Relaxed structures: P-6m2 WN(10-10) on R3m InSe(0001)

5 cells of WN(10-10) on 3 of InSe(0001), with [1-21-3] along [1-210]; the film is strained by +3.3% and −0.9% in the plane and −0.6% along its normal. The learned potential PET-MAD placed the film on the substrate, for up to three pairs of terminations. DFT then relaxed up to 6 Å on each side of the interface, with the rest of the substrate held and the rest of the film rigid, and the same atoms of each slab alone.

The interface (18 In, 25 N, 18 Se and 25 W atoms), relaxed in r2SCAN+rVV10:
86
Lattice="4.022 0 0 -2.011 10.4495 0 0 0 50.4" pbc="T T F"
Se 0.005 0.006 7.377
Se 2.016 3.489 7.377
Se 0.005 6.972 7.377
In 0.005 2.328 8.65
In 2.016 5.812 8.65
In 0.005 9.295 8.65
In 0 2.322 11.446
In 2.011 5.805 11.446
In 0 9.288 11.446
Se 0 0 12.716
Se 2.011 3.483 12.716
Se 0 6.966 12.716
Se 0 2.322 15.821
Se 2.011 5.805 15.821
Se 0 9.288 15.821
In 2.011 1.161 17.09
In 0 4.644 17.09
In 2.011 8.127 17.09
In 2.011 1.161 19.878
In 0 4.644 19.878
In 2.011 8.127 19.878
Se 0 2.322 21.149
Se 2.011 5.805 21.149
Se 0 9.288 21.149
Se 2.011 1.161 24.253
Se 0 4.644 24.253
Se 2.011 8.127 24.253
In 2.011 3.484 25.514
In 0 6.972 25.522
In -2.011 10.447 25.516
In 2.011 3.482 28.295
In -0.002 6.982 28.312
In 2.014 10.43 28.297
Se 2.015 1.148 29.547
Se -0.001 4.652 29.552
Se 2.008 8.126 29.601
N 1.937 1.884 32.695
N -0.068 3.942 32.697
N 1.941 6.035 32.669
N -0.069 8.136 32.668
N 1.942 10.237 32.668
W -0.066 1.874 33.377
W 1.943 3.957 33.378
W -0.065 6.05 33.363
W 1.946 8.14 33.352
W -0.067 10.229 33.362
N 0.932 0.818 35.025
N 2.944 2.912 35.035
N 0.936 5.005 35.025
N -1.079 7.095 35.014
N 0.936 9.18 35.014
W 2.943 0.817 35.778
W 0.933 2.911 35.786
W 2.945 5.005 35.779
W 0.933 7.093 35.768
W -1.078 9.179 35.768
N 1.939 1.867 37.432
N -0.072 3.957 37.432
N 1.939 6.046 37.432
N -0.072 8.136 37.432
N 1.939 10.226 37.432
W -0.071 1.869 38.246
W 1.94 3.959 38.246
W -0.07 6.049 38.246
W 1.94 8.139 38.246
W -0.07 10.228 38.246
N 0.936 0.824 39.867
N 2.947 2.913 39.867
N 0.936 5.003 39.867
N -1.075 7.093 39.867
N 0.936 9.183 39.867
W 2.947 0.826 40.708
W 0.936 2.916 40.708
W 2.947 5.006 40.708
W 0.936 7.096 40.708
W -1.075 9.185 40.708
N 1.94 1.868 42.35
N -0.071 3.958 42.35
N 1.94 6.048 42.35
N -0.071 8.138 42.35
N 1.94 10.228 42.35
W -0.073 1.871 43.042
W 1.938 3.961 43.042
W -0.073 6.051 43.042
W 1.938 8.141 43.042
W -0.073 10.231 43.042

The strained slab of P-6m2 WN(10-10) alone (25 N and 25 W atoms), relaxed in r2SCAN+rVV10:
50
Lattice="4.022 0 0 -2.011 10.4495 0 0 0 24" pbc="T T F"
N 1.937 1.871 6.804
N -0.074 3.961 6.804
N 1.937 6.051 6.804
N -0.074 8.141 6.804
N 1.937 10.231 6.804
W -0.074 1.871 7.497
W 1.937 3.962 7.497
W -0.074 6.051 7.497
W 1.937 8.141 7.497
W -0.074 10.231 7.497
N 0.932 0.827 9.152
N 2.942 2.916 9.152
N 0.931 5.006 9.152
N -1.079 7.096 9.152
N 0.931 9.186 9.152
W 2.942 0.826 9.905
W 0.931 2.916 9.905
W 2.942 5.006 9.905
W 0.931 7.096 9.905
W -1.079 9.185 9.905
N 1.935 1.87 11.562
N -0.076 3.96 11.562
N 1.935 6.05 11.562
N -0.076 8.14 11.562
N 1.935 10.23 11.562
W -0.074 1.872 12.377
W 1.937 3.962 12.377
W -0.074 6.052 12.377
W 1.937 8.142 12.377
W -0.074 10.232 12.377
N 0.932 0.827 13.997
N 2.943 2.917 13.997
N 0.932 5.007 13.997
N -1.079 7.097 13.997
N 0.932 9.187 13.997
W 2.944 0.829 14.838
W 0.933 2.919 14.838
W 2.944 5.009 14.838
W 0.933 7.099 14.838
W -1.078 9.189 14.838
N 1.936 1.872 16.48
N -0.075 3.962 16.48
N 1.936 6.052 16.48
N -0.075 8.142 16.48
N 1.936 10.231 16.48
W -0.076 1.875 17.173
W 1.935 3.965 17.173
W -0.076 6.055 17.173
W 1.935 8.145 17.173
W -0.076 10.235 17.173
